Relaxed point defects in Ba2ZrO4 (I4/mmm)

Each is one defect in a periodic cell, named by the atoms that it adds and removes. Nearby atoms may have rearranged, and its site needn't be the most stable one. Unless it was free, the lattice is the bulk crystal's, which may come from another functional.

One interstitial Co atom (Ba18CoO36Zr9, charge +4, atomic moments summing to 4.6 μB), loosely relaxed in r2SCAN:
64
Lattice="-6.2947 -6.2947 -6.7371 -6.2947 6.2947 -6.7371 6.2947 -6.2947 -6.7371" pbc="T T T"
O -6.267 -6.276 -18.11
O -4.168 -8.376 -15.582
O -8.388 -4.199 -15.565
Ba -2.09 -10.492 -15.467
Ba -2.099 -6.368 -15.488
Ba -6.252 -6.269 -15.451
O -4.314 -4.2 -15.544
Ba -2.101 -2.026 -15.489
Ba -6.252 -2.131 -15.447
O -2.098 -4.198 -13.656
O -8.393 -2.054 -13.62
O -2.098 -8.423 -13.519
Zr -4.151 -4.198 -13.543
Zr -12.583 -0.003 -13.473
Zr -4.2 -0.004 -13.472
O -0.024 -10.492 -13.429
O -4.184 -6.281 -13.416
O -0.015 -6.282 -13.415
O -4.182 -2.113 -13.414
O -0.014 -2.114 -13.416
Zr -8.393 0.048 -13.409
O -6.25 -4.198 -13.306
Ba -2.104 -6.641 -11.607
Ba -2.093 -1.752 -11.607
Ba -10.449 -2.063 -11.502
Ba -6.343 -2.065 -11.504
O 0.024 -8.408 -11.372
O -8.395 -0.109 -11.408
O -4.222 0.013 -11.371
O -3.577 -4.194 -11.182
O -0.623 -4.198 -11.182
Co -2.1 -4.197 -10.106
O -2.097 -5.674 -9.037
O -2.102 -2.72 -9.038
O 2.121 -6.314 -8.845
O -6.314 -2.076 -8.845
O -6.178 2.1 -8.808
Ba -4.236 0.037 -8.709
Ba -4.235 4.166 -8.712
Ba -4.559 -4.203 -8.618
Ba 0.355 -4.193 -8.619
O -2.097 -0.045 -6.883
O -4.179 -6.282 -6.827
O -0.015 -6.281 -6.828
O 4.197 -6.266 -6.783
O -4.18 -2.114 -6.827
O -0.016 -2.113 -6.828
Zr -6.34 2.097 -6.807
O 2.123 -4.198 -6.695
Zr -6.29 -2.098 -6.735
Zr -2.098 -2.148 -6.672
Zr 2.093 -2.096 -6.735
Zr -2.099 2.098 -6.741
O -4.241 2.098 -6.568
O -2.098 -4.197 -6.538
Ba -4.149 -0.037 -4.766
Ba -0.039 -0.033 -4.763
Ba -4.259 -4.197 -4.724
Ba 0.065 -4.2 -4.725
Ba 4.195 -4.198 -4.744
O -2.093 -1.99 -4.67
O 2.068 -2.117 -4.635
O -2.101 2.098 -4.642
O -0.022 -0.029 -2.108
